Relaxed crystal structures

MnRuP (Pnma), relaxed in r2SCAN:
{"group": "Pnma", "cell": {"a": 6.225, "b": 3.721, "c": 6.99}, "sites": [["Mn", "4c", 0.0232, 0.25, 0.6678], ["Ru", "4c", 0.1563, 0.25, 0.0638], ["P", "4c", 0.7825, 0.25, 0.1285]]}

MnIrP (F-43m), relaxed in r2SCAN:
{"group": "F-43m", "cell": {"a": 5.541}, "sites": [["Mn", "4a", 0, 0, 0], ["P", "4c", 0.25, 0.25, 0.25], ["Ir", "4b", 0.5, 0.5, 0.5]]}
